Relaxed structures from a DFT study of PCl3 adsorbed on Ru(0001), with a quarter layer of O in hcp hollows (2×2)

They can include metastable forms and reference structures, such as a clean host or a free molecule. Learned potentials proposed many of the starting structures, and made any amorphous part.

A slab (Cl3O4PRu64), relaxed in r2SCAN+rVV10 with the first 32 atoms held:
72
Lattice="10.788 0 0 -5.394 9.3427 0 0 0 28" pbc="T T F"
Ru 0 1.557 5
Ru 2.697 1.557 5
Ru 5.394 1.557 5
Ru 8.091 1.557 5
Ru -1.349 3.893 5
Ru 1.349 3.893 5
Ru 4.045 3.893 5
Ru 6.743 3.893 5
Ru -2.697 6.229 5
Ru 0 6.229 5
Ru 2.697 6.229 5
Ru 5.394 6.229 5
Ru -4.045 8.564 5
Ru -1.349 8.564 5
Ru 1.349 8.564 5
Ru 4.045 8.564 5
Ru 1.349 0.779 7.126
Ru 4.045 0.779 7.126
Ru 6.743 0.779 7.126
Ru 9.44 0.779 7.126
Ru 0 3.114 7.126
Ru 2.697 3.114 7.126
Ru 5.394 3.114 7.126
Ru 8.091 3.114 7.126
Ru -1.349 5.45 7.126
Ru 1.349 5.45 7.126
Ru 4.045 5.45 7.126
Ru 6.743 5.45 7.126
Ru -2.697 7.786 7.126
Ru 0 7.786 7.126
Ru 2.697 7.786 7.126
Ru 5.394 7.786 7.126
Ru 5.401 1.544 9.219
Ru 0.008 1.553 9.215
Ru -2.682 6.229 9.219
Ru 2.697 6.229 9.218
Ru 2.705 1.528 9.273
Ru 8.096 1.528 9.274
Ru -1.321 3.903 9.273
Ru 1.325 3.907 9.27
Ru 4.072 3.903 9.265
Ru 6.72 3.906 9.263
Ru 0.004 6.2 9.263
Ru 5.399 6.2 9.265
Ru -4.016 8.572 9.273
Ru -1.372 8.578 9.258
Ru 1.376 8.575 9.263
Ru 4.021 8.577 9.27
Ru 2.697 3.114 11.262
Ru 8.093 3.113 11.263
Ru 5.394 7.786 11.262
Ru 1.432 0.731 11.357
Ru 3.966 0.745 11.36
Ru 6.834 0.743 11.362
Ru 9.368 0.736 11.358
Ru 0.001 3.198 11.358
Ru 5.394 3.209 11.351
Ru -1.271 5.389 11.363
Ru 1.28 5.394 11.358
Ru 4.135 5.398 11.352
Ru 6.66 5.403 11.351
Ru 0.002 7.785 11.402
Ru -2.708 7.872 11.36
Ru 2.711 7.872 11.358
O 0.009 1.552 12.497
O 5.402 1.584 12.485
O -2.717 6.208 12.485
O 2.728 6.21 12.484
P 0.003 7.783 13.621
Cl 0.003 5.978 14.609
Cl -1.559 8.687 14.612
Cl 1.568 8.683 14.61

A slab (Cl3O4PRu64), relaxed in r2SCAN+rVV10 with the first 32 atoms held:
72
Lattice="10.788 0 0 -5.394 9.3427 0 0 0 28" pbc="T T F"
Ru 0 1.557 5
Ru 2.697 1.557 5
Ru 5.394 1.557 5
Ru 8.091 1.557 5
Ru -1.349 3.893 5
Ru 1.349 3.893 5
Ru 4.045 3.893 5
Ru 6.743 3.893 5
Ru -2.697 6.229 5
Ru 0 6.229 5
Ru 2.697 6.229 5
Ru 5.394 6.229 5
Ru -4.045 8.564 5
Ru -1.349 8.564 5
Ru 1.349 8.564 5
Ru 4.045 8.564 5
Ru 1.349 0.779 7.126
Ru 4.045 0.779 7.126
Ru 6.743 0.779 7.126
Ru 9.44 0.779 7.126
Ru 0 3.114 7.126
Ru 2.697 3.114 7.126
Ru 5.394 3.114 7.126
Ru 8.091 3.114 7.126
Ru -1.349 5.45 7.126
Ru 1.349 5.45 7.126
Ru 4.045 5.45 7.126
Ru 6.743 5.45 7.126
Ru -2.697 7.786 7.126
Ru 0 7.786 7.126
Ru 2.697 7.786 7.126
Ru 5.394 7.786 7.126
Ru -0.005 1.548 9.224
Ru 5.384 1.562 9.199
Ru -2.687 6.226 9.213
Ru 2.7 6.214 9.206
Ru 2.695 1.528 9.272
Ru 8.093 1.53 9.261
Ru -1.32 3.905 9.266
Ru 1.323 3.901 9.262
Ru 4.076 3.901 9.261
Ru 6.725 3.908 9.264
Ru 0.012 6.21 9.278
Ru 5.401 6.208 9.262
Ru -4.023 8.571 9.27
Ru -1.359 8.576 9.287
Ru 1.377 8.575 9.276
Ru 4.023 8.575 9.257
Ru 3.947 0.751 11.348
Ru 9.385 0.763 11.345
Ru 2.697 3.117 11.262
Ru 8.092 3.122 11.267
Ru 5.387 3.214 11.347
Ru -1.257 5.391 11.346
Ru 1.274 5.378 11.346
Ru 4.128 5.383 11.342
Ru 6.673 5.393 11.349
Ru -0.01 7.776 11.331
Ru 5.405 7.779 11.3
Ru 1.425 0.739 11.359
Ru 6.769 0.821 11.429
Ru -0.012 3.2 11.352
Ru 2.724 7.806 11.421
Ru -2.689 7.881 11.355
O 0.015 1.577 12.493
O 5.251 1.65 12.524
O 2.711 6.073 12.503
O -2.66 6.209 12.461
P 2.044 8.984 13.174
Cl 5.624 7.752 13.592
Cl 0.22 7.915 13.838
Cl 8.182 0.138 14.985

A slab (Cl3O4PRu64), relaxed in r2SCAN+rVV10 with the first 32 atoms held:
72
Lattice="10.788 0 0 -5.394 9.3427 0 0 0 28" pbc="T T F"
Ru 0 1.557 5
Ru 2.697 1.557 5
Ru 5.394 1.557 5
Ru 8.091 1.557 5
Ru -1.349 3.893 5
Ru 1.349 3.893 5
Ru 4.045 3.893 5
Ru 6.743 3.893 5
Ru -2.697 6.229 5
Ru 0 6.229 5
Ru 2.697 6.229 5
Ru 5.394 6.229 5
Ru -4.045 8.564 5
Ru -1.349 8.564 5
Ru 1.349 8.564 5
Ru 4.045 8.564 5
Ru 1.349 0.779 7.126
Ru 4.045 0.779 7.126
Ru 6.743 0.779 7.126
Ru 9.44 0.779 7.126
Ru 0 3.114 7.126
Ru 2.697 3.114 7.126
Ru 5.394 3.114 7.126
Ru 8.091 3.114 7.126
Ru -1.349 5.45 7.126
Ru 1.349 5.45 7.126
Ru 4.045 5.45 7.126
Ru 6.743 5.45 7.126
Ru -2.697 7.786 7.126
Ru 0 7.786 7.126
Ru 2.697 7.786 7.126
Ru 5.394 7.786 7.126
Ru -0.012 1.565 9.194
Ru 5.407 1.562 9.203
Ru -2.694 6.211 9.195
Ru 2.704 6.227 9.212
Ru 2.702 1.536 9.27
Ru 8.099 1.528 9.266
Ru -1.319 3.904 9.272
Ru 1.337 3.899 9.278
Ru 4.064 3.892 9.268
Ru 6.72 3.908 9.264
Ru 0.003 6.213 9.278
Ru 5.403 6.204 9.269
Ru -4.025 8.57 9.27
Ru -1.366 8.574 9.269
Ru 1.364 8.574 9.268
Ru 4.028 8.578 9.268
Ru 6.83 0.746 11.348
Ru 9.36 0.738 11.348
Ru 2.699 3.136 11.32
Ru 8.089 3.113 11.267
Ru -0.017 3.206 11.35
Ru 5.409 3.201 11.348
Ru 4.156 5.402 11.342
Ru 6.668 5.402 11.35
Ru 0.02 7.777 11.316
Ru 5.378 7.775 11.28
Ru 2.711 7.899 11.342
Ru 1.347 0.758 11.4
Ru 4.021 0.766 11.406
Ru -1.274 5.388 11.35
Ru 1.264 5.403 11.36
Ru -2.717 7.791 11.404
O 2.748 6.253 12.422
O -0.115 1.622 12.518
O 5.5 1.611 12.508
O -2.692 6.094 12.518
P -2.72 9.33 13.036
Cl 2.647 3.396 13.609
Cl 0.221 7.598 13.605
Cl -2.776 9.294 15.029

A slab (Cl3O4PRu64), relaxed in rev-vdW-DF2 with the first 32 atoms held:
72
Lattice="10.8452 0 0 -5.4226 9.3922 0 0 0 28.1484" pbc="T T F"
Ru 0 1.565 5.027
Ru 2.711 1.565 5.027
Ru 5.423 1.565 5.027
Ru 8.134 1.565 5.027
Ru -1.356 3.914 5.027
Ru 1.356 3.914 5.027
Ru 4.066 3.914 5.027
Ru 6.779 3.914 5.027
Ru -2.711 6.262 5.027
Ru 0 6.262 5.027
Ru 2.711 6.262 5.027
Ru 5.423 6.262 5.027
Ru -4.066 8.609 5.027
Ru -1.356 8.609 5.027
Ru 1.356 8.609 5.027
Ru 4.066 8.609 5.027
Ru 1.356 0.783 7.164
Ru 4.066 0.783 7.164
Ru 6.779 0.783 7.164
Ru 9.49 0.783 7.164
Ru 0 3.131 7.164
Ru 2.711 3.131 7.164
Ru 5.423 3.131 7.164
Ru 8.134 3.131 7.164
Ru -1.356 5.479 7.164
Ru 1.356 5.479 7.164
Ru 4.066 5.479 7.164
Ru 6.779 5.479 7.164
Ru -2.711 7.827 7.164
Ru 0 7.827 7.164
Ru 2.711 7.827 7.164
Ru 5.423 7.827 7.164
Ru 2.718 1.538 9.32
Ru 8.138 1.538 9.32
Ru 0.007 1.562 9.267
Ru 5.429 1.554 9.269
Ru -1.33 3.924 9.32
Ru 1.334 3.928 9.317
Ru 4.092 3.923 9.312
Ru 6.757 3.926 9.31
Ru 0.004 6.235 9.312
Ru 5.427 6.236 9.312
Ru -2.698 6.262 9.269
Ru 2.711 6.262 9.269
Ru -4.04 8.618 9.32
Ru -1.378 8.623 9.307
Ru 1.381 8.62 9.312
Ru 4.044 8.622 9.317
Ru 2.711 3.131 11.325
Ru 8.136 3.13 11.325
Ru 5.423 7.827 11.325
Ru 1.437 0.736 11.418
Ru 6.867 0.748 11.421
Ru 9.419 0.741 11.419
Ru 3.989 0.752 11.419
Ru 0 3.213 11.419
Ru 5.422 3.223 11.412
Ru -1.281 5.419 11.421
Ru 1.289 5.425 11.418
Ru 4.155 5.428 11.413
Ru 6.698 5.434 11.412
Ru -2.724 7.91 11.419
Ru 2.725 7.912 11.418
Ru 0.001 7.827 11.452
O 0.008 1.561 12.564
O 5.43 1.591 12.552
O -2.729 6.242 12.552
O 2.742 6.244 12.551
P 0.006 7.824 13.701
Cl 0.004 6.002 14.698
Cl -1.57 8.735 14.7
Cl 1.585 8.733 14.699

A slab (Cl3O4PRu64), relaxed in vdW-DF2 with the first 32 atoms held:
72
Lattice="11.1785 0 0 -5.5893 9.6809 0 0 0 29.0136" pbc="T T F"
Ru 0 1.613 5.181
Ru 2.795 1.613 5.181
Ru 5.589 1.613 5.181
Ru 8.384 1.613 5.181
Ru -1.398 4.034 5.181
Ru 1.398 4.034 5.181
Ru 4.191 4.034 5.181
Ru 6.987 4.034 5.181
Ru -2.795 6.455 5.181
Ru 0 6.455 5.181
Ru 2.795 6.455 5.181
Ru 5.589 6.455 5.181
Ru -4.191 8.874 5.181
Ru -1.398 8.874 5.181
Ru 1.398 8.874 5.181
Ru 4.191 8.874 5.181
Ru 1.398 0.807 7.384
Ru 4.191 0.807 7.384
Ru 6.987 0.807 7.384
Ru 9.782 0.807 7.384
Ru 0 3.227 7.384
Ru 2.795 3.227 7.384
Ru 5.589 3.227 7.384
Ru 8.384 3.227 7.384
Ru -1.398 5.647 7.384
Ru 1.398 5.647 7.384
Ru 4.191 5.647 7.384
Ru 6.987 5.647 7.384
Ru -2.795 8.068 7.384
Ru 0 8.068 7.384
Ru 2.795 8.068 7.384
Ru 5.589 8.068 7.384
Ru 0.006 1.61 9.541
Ru 5.595 1.602 9.544
Ru -2.781 6.455 9.544
Ru 2.793 6.455 9.544
Ru 2.801 1.581 9.608
Ru 8.388 1.582 9.608
Ru -1.367 4.047 9.608
Ru 4.222 4.046 9.602
Ru 6.96 4.049 9.598
Ru 1.371 4.051 9.604
Ru 0.003 6.43 9.608
Ru 5.593 6.422 9.601
Ru -4.161 8.885 9.608
Ru -1.417 8.886 9.602
Ru 1.42 8.884 9.608
Ru 4.163 8.889 9.604
Ru 2.794 3.227 11.664
Ru 8.385 3.227 11.665
Ru 5.589 8.068 11.664
Ru 1.492 0.752 11.77
Ru 4.097 0.77 11.768
Ru 7.092 0.766 11.77
Ru 9.697 0.759 11.771
Ru 0 3.324 11.771
Ru 5.588 3.336 11.766
Ru -1.309 5.577 11.771
Ru 1.317 5.582 11.767
Ru 4.294 5.589 11.767
Ru 6.893 5.593 11.766
Ru -2.81 8.168 11.768
Ru 2.811 8.169 11.768
Ru 0.001 8.067 11.851
O 0.008 1.609 12.903
O 5.597 1.635 12.888
O -2.81 6.437 12.887
O 2.822 6.438 12.886
P 0.002 8.069 14.182
Cl -0.004 6.213 15.198
Cl -1.604 9.005 15.194
Cl 1.614 8.994 15.194

A slab (Cl3O4PRu64), relaxed in rev-vdW-DF2 with the first 32 atoms held:
72
Lattice="10.8452 0 0 -5.4226 9.3922 0 0 0 28.1484" pbc="T T F"
Ru 0 1.565 5.027
Ru 2.711 1.565 5.027
Ru 5.423 1.565 5.027
Ru 8.134 1.565 5.027
Ru -1.356 3.914 5.027
Ru 1.356 3.914 5.027
Ru 4.066 3.914 5.027
Ru 6.779 3.914 5.027
Ru -2.711 6.262 5.027
Ru 0 6.262 5.027
Ru 2.711 6.262 5.027
Ru 5.423 6.262 5.027
Ru -4.066 8.609 5.027
Ru -1.356 8.609 5.027
Ru 1.356 8.609 5.027
Ru 4.066 8.609 5.027
Ru 1.356 0.783 7.164
Ru 4.066 0.783 7.164
Ru 6.779 0.783 7.164
Ru 9.49 0.783 7.164
Ru 0 3.131 7.164
Ru 2.711 3.131 7.164
Ru 5.423 3.131 7.164
Ru 8.134 3.131 7.164
Ru -1.356 5.479 7.164
Ru 1.356 5.479 7.164
Ru 4.066 5.479 7.164
Ru 6.779 5.479 7.164
Ru -2.711 7.827 7.164
Ru 0 7.827 7.164
Ru 2.711 7.827 7.164
Ru 5.423 7.827 7.164
Ru 8.136 1.545 9.286
Ru 0.011 1.555 9.293
Ru 2.73 1.557 9.288
Ru 5.421 1.572 9.278
Ru -1.342 3.913 9.293
Ru 1.345 3.923 9.294
Ru 4.068 3.93 9.317
Ru 6.771 3.928 9.313
Ru 0.007 6.238 9.308
Ru 5.421 6.233 9.311
Ru -2.711 6.259 9.288
Ru 2.711 6.258 9.273
Ru -4.054 8.597 9.293
Ru -1.379 8.63 9.304
Ru 1.38 8.625 9.32
Ru 4.053 8.613 9.293
Ru 2.691 3.122 11.328
Ru 8.155 3.118 11.318
Ru 6.884 0.748 11.405
Ru 1.393 0.765 11.385
Ru 9.449 0.75 11.415
Ru 0.01 3.188 11.391
Ru 5.426 3.216 11.387
Ru -1.253 5.415 11.377
Ru 1.271 5.447 11.389
Ru -0.008 7.84 11.35
Ru 5.421 7.833 11.352
Ru -2.702 7.901 11.44
Ru 2.687 7.922 11.407
Ru 4.011 0.776 11.459
Ru 4.109 5.433 11.467
Ru 6.703 5.418 11.452
O 5.515 1.642 12.54
O -2.638 6.167 12.506
O 2.597 6.293 12.552
P 0.025 1.248 13.177
Cl 5.415 6.44 13.369
Cl -1.251 8.572 13.356
O 0.019 2.791 13.489
Cl 0.068 0.333 15.025

A slab (Cl3O4PRu64), relaxed in vdW-DF2 with the first 32 atoms held:
72
Lattice="11.1785 0 0 -5.5893 9.6809 0 0 0 29.0136" pbc="T T F"
Ru 0 1.613 5.181
Ru 2.795 1.613 5.181
Ru 5.589 1.613 5.181
Ru 8.384 1.613 5.181
Ru -1.398 4.034 5.181
Ru 1.398 4.034 5.181
Ru 4.191 4.034 5.181
Ru 6.987 4.034 5.181
Ru -2.795 6.455 5.181
Ru 0 6.455 5.181
Ru 2.795 6.455 5.181
Ru 5.589 6.455 5.181
Ru -4.191 8.874 5.181
Ru -1.398 8.874 5.181
Ru 1.398 8.874 5.181
Ru 4.191 8.874 5.181
Ru 1.398 0.807 7.384
Ru 4.191 0.807 7.384
Ru 6.987 0.807 7.384
Ru 9.782 0.807 7.384
Ru 0 3.227 7.384
Ru 2.795 3.227 7.384
Ru 5.589 3.227 7.384
Ru 8.384 3.227 7.384
Ru -1.398 5.647 7.384
Ru 1.398 5.647 7.384
Ru 4.191 5.647 7.384
Ru 6.987 5.647 7.384
Ru -2.795 8.068 7.384
Ru 0 8.068 7.384
Ru 2.795 8.068 7.384
Ru 5.589 8.068 7.384
Ru 2.796 6.45 9.55
Ru 0.013 1.602 9.579
Ru 2.811 1.599 9.576
Ru 5.586 1.619 9.556
Ru 8.39 1.586 9.571
Ru -1.381 4.036 9.576
Ru 1.385 4.047 9.578
Ru 4.194 4.053 9.607
Ru 6.977 4.05 9.6
Ru 0.01 6.428 9.598
Ru 5.587 6.418 9.6
Ru -2.796 6.453 9.567
Ru -4.179 8.866 9.582
Ru -1.425 8.898 9.595
Ru 1.428 8.891 9.613
Ru 4.176 8.88 9.581
Ru 2.771 3.216 11.666
Ru 8.408 3.213 11.654
Ru 0.011 3.304 11.737
Ru 5.593 3.33 11.735
Ru -1.28 5.572 11.727
Ru 1.298 5.603 11.742
Ru -0.01 8.084 11.691
Ru 5.587 8.066 11.689
Ru 1.439 0.784 11.75
Ru 4.114 0.796 11.81
Ru 7.114 0.767 11.758
Ru 9.737 0.767 11.78
Ru 4.246 5.587 11.819
Ru 6.898 5.571 11.799
Ru -2.79 8.162 11.788
Ru 2.775 8.187 11.763
O -2.723 6.363 12.826
O 5.68 1.692 12.867
O 2.673 6.492 12.879
P 0.024 1.279 13.587
Cl 5.577 6.706 13.834
Cl -1.237 8.806 13.822
O 0.015 2.829 13.886
Cl 0.071 0.348 15.471
